Relaxed structures: Y2ZnO4

In Y2ZnO4, one Y atom in 8 (site 2 of 2) was replaced by Hf or Bi. All runs used one cell of 28 atoms, in which the atoms and the lattice relaxed.

Y2ZnO4 (C2/m), relaxed in HISS:
{"group": "C2/m", "cell": {"a": 13.326, "b": 3.522, "c": 9.701, "beta": 121.02}, "sites": [["O", "4i", 0.046, 0.5, 0.2794], ["O", "4i", 0.0812, 0, 0.6543], ["O", "4i", 0.2029, 0.5, 0.0686], ["O", "4i", 0.2461, 0.5, 0.6327], ["Y", "4i", 0.112, 0, 0.4507], ["Y", "4i", 0.1565, 0.5, 0.8137], ["Zn", "4i", 0.1543, 0.5, 0.2144]]}

Hf substituting for Y (site 2 of 2) in Y2ZnO4 (C2/m), 1 in 8, spin-polarized, relaxed in HSE06:
28
Lattice="6.575 -1.7784 -0.0203 -0.0103 -7.1517 -0.0237 -1.6132 1.7577 -8.1408" pbc="T T T"
O 0.757 -3.734 -7.618
O 0.747 0.122 -7.566
Zn -0.98 -4.148 -7.033
Hf 1.95 -5.366 -6.646
Y 1.88 -1.806 -6.571
Zn -0.708 0.009 -6.403
O 4.077 -5.361 -6.061
O 4.08 -1.795 -5.837
O 2.13 -3.731 -5.412
O 2.19 0.141 -5.393
O -0.115 -5.419 -5.297
O -0.025 -1.628 -5.11
Y 4.228 -7.112 -4.481
Y 4.234 -3.637 -4.539
Y 0.667 -3.549 -3.68
Y 0.758 0.033 -3.668
O 4.971 -5.341 -3.226
O 2.784 -3.509 -2.876
O 5.105 -1.728 -2.865
O 2.784 -7.157 -2.837
O 0.822 -5.306 -2.315
O 0.792 -1.789 -2.248
Y 3.104 -5.334 -1.618
Zn 5.747 -3.254 -1.463
Y 2.993 -1.772 -1.547
Zn 5.883 -7.562 -1.314
O 4.205 -3.568 -0.517
O 4.263 -7.114 -0.447

Hf substituting for Y (site 2 of 2) in Y2ZnO4 (C2/m), 1 in 8, spin-polarized, relaxed in PBEsol:
28
Lattice="6.5255 -1.7838 -0.0239 0.001 -7.1321 -0.0152 -1.596 1.7649 -8.0928" pbc="T T T"
O 0.764 -3.726 -7.577
O 0.73 0.122 -7.521
Zn -0.951 -4.074 -6.97
Zn -0.877 0.305 -6.663
Hf 1.956 -5.348 -6.577
Y 1.815 -1.803 -6.502
O 4.068 -5.344 -6.021
O 4.053 -1.787 -5.827
O 2.158 -3.719 -5.374
O 2.182 0.133 -5.367
O -0.07 -5.378 -5.236
O 0.036 -1.743 -4.988
Y 4.267 -3.611 -4.499
Y 4.22 -7.1 -4.435
Y 0.674 -3.552 -3.652
Y 0.732 0.003 -3.676
O 4.934 -5.351 -3.178
O 2.777 -3.519 -2.856
O 5.048 -1.74 -2.898
O 2.766 -7.153 -2.819
O 0.836 -5.325 -2.257
O 0.799 -1.792 -2.19
Y 3.105 -5.332 -1.617
Y 2.987 -1.782 -1.546
Zn 5.745 -3.255 -1.367
Zn 5.847 -7.558 -1.309
O 4.171 -3.557 -0.493
O 4.257 -7.126 -0.432

Hf substituting for Y (site 2 of 2) in Y2ZnO4 (C2/m), 1 in 8, spin-polarized, relaxed in r2SCAN:
28
Lattice="6.575 -1.7815 -0.0204 -0.0073 -7.1535 -0.0215 -1.613 1.7613 -8.1399" pbc="T T T"
O 0.752 -3.742 -7.619
O 0.739 0.124 -7.565
Zn -0.983 -4.128 -7.048
Hf 1.957 -5.367 -6.637
Y 1.866 -1.808 -6.566
Zn -0.742 0.052 -6.461
O 4.088 -5.361 -6.07
O 4.083 -1.794 -5.854
O 2.139 -3.736 -5.412
O 2.194 0.142 -5.399
O -0.102 -5.418 -5.287
O -0.017 -1.649 -5.102
Y 4.238 -7.117 -4.476
Y 4.252 -3.63 -4.531
Y 0.66 -3.554 -3.676
Y 0.746 0.033 -3.677
O 4.966 -5.347 -3.22
O 2.778 -3.514 -2.875
O 5.091 -1.736 -2.886
O 2.78 -7.159 -2.839
O 0.817 -5.313 -2.293
O 0.787 -1.787 -2.231
Y 3.117 -5.338 -1.621
Y 2.997 -1.773 -1.551
Zn 5.771 -3.233 -1.416
Zn 5.904 -7.588 -1.277
O 4.213 -3.564 -0.513
O 4.274 -7.127 -0.443

Hf substituting for Y (site 2 of 2) in Y2ZnO4 (C2/m), 1 in 8, spin-polarized, relaxed in HISS:
28
Lattice="6.555 -1.775 -0.0165 -0.0089 -7.133 -0.0215 -1.6126 1.7558 -8.1244" pbc="T T T"
O 0.749 -3.721 -7.588
O 0.739 0.122 -7.542
Zn -0.988 -4.129 -7.031
Hf 1.938 -5.349 -6.627
Y 1.871 -1.8 -6.558
Zn -0.704 0.006 -6.384
O 4.069 -5.346 -6.041
O 4.074 -1.786 -5.825
O 2.125 -3.719 -5.398
O 2.183 0.143 -5.382
O -0.111 -5.41 -5.283
O -0.028 -1.617 -5.1
Y 4.219 -7.092 -4.469
Y 4.222 -3.624 -4.529
Y 0.667 -3.54 -3.671
Y 0.755 0.038 -3.659
O 4.959 -5.319 -3.203
O 2.776 -3.5 -2.867
O 2.777 -7.136 -2.828
O 5.092 -1.724 -2.845
O 0.813 -5.291 -2.307
O 0.784 -1.782 -2.24
Y 3.091 -5.321 -1.605
Zn 5.715 -3.276 -1.482
Y 2.982 -1.765 -1.539
Zn 5.859 -7.539 -1.309
O 4.195 -3.557 -0.518
O 4.248 -7.097 -0.444

Bi substituting for Y (site 2 of 2) in Y2ZnO4 (C2/m), 1 in 8, relaxed in HSE06:
28
Lattice="6.6958 -1.772 -0.0068 -0.0025 -7.0971 -0.008 -1.6567 1.7644 -8.3985" pbc="T T T"
O 0.662 -3.444 -7.869
O 0.664 -0.12 -7.87
Y 2.005 -1.785 -6.871
Bi 2.045 -5.33 -6.825
Zn -0.647 -3.558 -6.56
Zn -0.693 -0.081 -6.63
O 4.252 -5.328 -6.01
O 4.249 -1.78 -6.045
O 2.213 -3.515 -5.48
O 2.207 -0.05 -5.485
O -0.132 -5.293 -5.267
O -0.126 -1.787 -5.297
Y 4.275 -7.123 -4.605
Y 4.28 -3.54 -4.591
Y 0.768 -3.542 -3.782
Y 0.766 0 -3.787
O 5.152 -5.31 -3.085
O 5.143 -1.779 -3.116
O 2.821 -7.093 -2.919
O 2.831 -3.546 -2.902
O 0.806 -5.325 -2.377
O 0.8 -1.767 -2.368
Zn 5.728 -7.076 -1.84
Zn 5.724 -3.557 -1.806
Y 3.025 -5.316 -1.579
Y 3.03 -1.777 -1.578
O 4.32 -7.1 -0.655
O 4.344 -3.544 -0.586

Bi substituting for Y (site 2 of 2) in Y2ZnO4 (C2/m), 1 in 8, relaxed in PBEsol:
28
Lattice="6.655 -1.7683 -0.0046 -0.0017 -7.0798 -0.0053 -1.6487 1.7633 -8.3644" pbc="T T T"
O 0.657 -3.436 -7.838
O 0.659 -0.115 -7.84
Bi 2.004 -5.314 -6.798
Y 1.995 -1.777 -6.83
Zn -0.659 -3.523 -6.554
Zn -0.699 -0.074 -6.616
O 4.231 -5.312 -5.977
O 4.218 -1.774 -6.024
O 2.2 -0.055 -5.456
O 2.203 -3.495 -5.449
O -0.11 -1.779 -5.265
O -0.114 -5.29 -5.235
Y 4.257 -7.101 -4.575
Y 4.26 -3.529 -4.561
Y 0.754 -3.534 -3.772
Y 0.752 -0.002 -3.779
O 5.103 -5.302 -3.078
O 5.096 -1.774 -3.107
O 2.796 -7.077 -2.905
O 2.806 -3.539 -2.889
O 0.807 -5.312 -2.359
O 0.799 -1.764 -2.35
Zn 5.705 -7.061 -1.813
Zn 5.702 -3.551 -1.773
Y 3.014 -5.304 -1.581
Y 3.019 -1.774 -1.581
O 4.291 -7.083 -0.654
O 4.316 -3.537 -0.579

Bi substituting for Y (site 2 of 2) in Y2ZnO4 (C2/m), 1 in 8, relaxed in r2SCAN:
28
Lattice="6.6918 -1.7748 -0.0102 -0.004 -7.1144 -0.0124 -1.6525 1.7631 -8.3978" pbc="T T T"
O 0.655 -3.453 -7.875
O 0.655 -0.133 -7.879
Y 2.002 -1.793 -6.866
Bi 2.037 -5.346 -6.824
Zn -0.72 -0.115 -6.682
Zn -0.661 -3.574 -6.587
O 4.253 -1.787 -6.056
O 4.256 -5.343 -6.019
O 2.222 -3.528 -5.483
O 2.214 -0.054 -5.487
O -0.12 -5.295 -5.259
O -0.114 -1.795 -5.302
Y 4.286 -7.142 -4.602
Y 4.29 -3.552 -4.583
Y 0.758 -3.55 -3.792
Y 0.754 0.003 -3.798
O 5.139 -5.325 -3.088
O 5.13 -1.785 -3.122
O 2.811 -7.108 -2.926
O 2.823 -3.554 -2.905
O 0.803 -5.339 -2.372
O 0.797 -1.769 -2.365
Zn 5.745 -7.082 -1.81
Zn 5.742 -3.564 -1.775
Y 3.028 -5.329 -1.589
Y 3.036 -1.78 -1.591
O 4.323 -7.118 -0.661
O 4.35 -3.553 -0.586

Bi substituting for Y (site 2 of 2) in Y2ZnO4 (C2/m), 1 in 8, relaxed in HISS:
28
Lattice="6.672 -1.765 -0.0099 -0.0044 -7.0766 -0.0143 -1.6485 1.7513 -8.3775" pbc="T T T"
O 0.657 -0.134 -7.85
O 0.655 -3.435 -7.847
Y 1.997 -1.786 -6.859
Bi 2.05 -5.32 -6.807
Zn -0.702 -0.127 -6.639
Zn -0.641 -3.574 -6.544
O 4.238 -5.317 -6.013
O 4.243 -1.78 -6.037
O 2.211 -3.52 -5.475
O 2.202 -0.048 -5.478
O -0.123 -1.787 -5.291
O -0.131 -5.262 -5.248
Y 4.266 -7.107 -4.599
Y 4.268 -3.536 -4.58
Y 0.764 -3.531 -3.778
Y 0.76 0.005 -3.783
O 5.133 -5.294 -3.081
O 5.125 -1.777 -3.114
O 2.809 -7.069 -2.922
O 2.819 -3.535 -2.9
O 0.794 -5.309 -2.37
O 0.79 -1.758 -2.363
Zn 5.707 -7.04 -1.835
Zn 5.704 -3.54 -1.806
Y 3.01 -5.3 -1.575
Y 3.019 -1.77 -1.576
O 4.308 -7.079 -0.661
O 4.333 -3.534 -0.593
